Relaxed surfaces of MoW2N3 (P4/mmm)

Miller indices refer to the conventional cell with roughly a = 4.1 Å, c = 4.1 Å. A slab's termination, or an adsorbate's site, needn't be the most stable one. Unless it was free, the lattice is the bulk crystal's, which may come from another functional.

A (100) slab with MoNW beyond the crystal's formula (Mo4N10W7), relaxed in r2SCAN:
21
Lattice="4.0773 0 0 0 4.109 0 0 0 27.067" pbc="T T F"
N 0 0 7.012
W 2.039 0 7.485
Mo 0 2.054 7.468
W 2.039 2.054 9.328
N 2.039 0 9.393
N 0 2.054 9.38
N 0 0 11.455
W 2.039 0 11.519
Mo 0 2.054 11.516
N 2.039 0 13.533
N 0 2.054 13.533
W 2.039 2.054 13.533
W 2.039 0 15.548
N 0 0 15.612
Mo 0 2.054 15.551
N 2.039 0 17.674
N 0 2.054 17.687
W 2.039 2.054 17.739
W 2.039 0 19.582
Mo 0 2.054 19.599
N 0 0 20.055

A (100) slab with N2W beyond the crystal's formula (Mo3N11W7), relaxed in r2SCAN:
21
Lattice="4.0773 0 0 0 4.109 0 0 0 27.067" pbc="T T F"
N 2.039 0 7.366
N 0 2.054 7.357
W 2.039 2.054 7.471
W 2.039 0 9.343
Mo 0 2.054 9.324
N 0 0 9.46
N 2.039 0 11.49
N 0 2.054 11.49
W 2.039 2.054 11.5
N 0 0 13.533
W 2.039 0 13.533
Mo 0 2.054 13.533
N 2.039 0 15.577
N 0 2.054 15.577
W 2.039 2.054 15.567
N 0 0 17.607
W 2.039 0 17.724
Mo 0 2.054 17.743
W 2.039 2.054 19.596
N 2.039 0 19.701
N 0 2.054 19.71

A (100) slab with N2W2 beyond the crystal's formula (Mo6N20W14), relaxed in r2SCAN:
40
Lattice="5.7886 0 0 0.0448 5.7884 0 0 0 27.067" pbc="T T F"
N 1.458 1.447 7.28
N 1.481 4.341 7.257
N 4.375 4.341 7.28
W 0.167 3.038 7.464
W 2.794 5.645 7.464
Mo 1.458 1.447 9.329
Mo 4.375 4.341 9.329
N 5.779 0.009 9.433
N 2.926 2.885 9.433
W 1.481 4.341 9.445
W 4.353 1.447 9.536
N 1.458 1.447 11.462
N 4.353 1.447 11.476
W 0.028 2.9 11.506
N 1.481 4.341 11.468
N 4.375 4.341 11.462
W 2.934 5.783 11.506
N 0 0 13.533
Mo 1.458 1.447 13.533
W 4.353 1.447 13.543
N 2.917 2.894 13.533
W 1.481 4.341 13.524
Mo 4.375 4.341 13.533
W 2.9 0.005 15.561
N 1.458 1.447 15.605
N 4.353 1.447 15.599
W 5.806 2.889 15.561
N 1.481 4.341 15.591
N 4.375 4.341 15.605
W 1.481 4.341 17.531
W 4.353 1.447 17.622
N 2.908 2.904 17.634
N 0.054 5.779 17.634
Mo 1.458 1.447 17.738
Mo 4.375 4.341 17.738
W 3.039 0.144 19.603
W 5.666 2.75 19.603
N 1.458 1.447 19.787
N 4.353 1.447 19.81
N 4.375 4.341 19.787
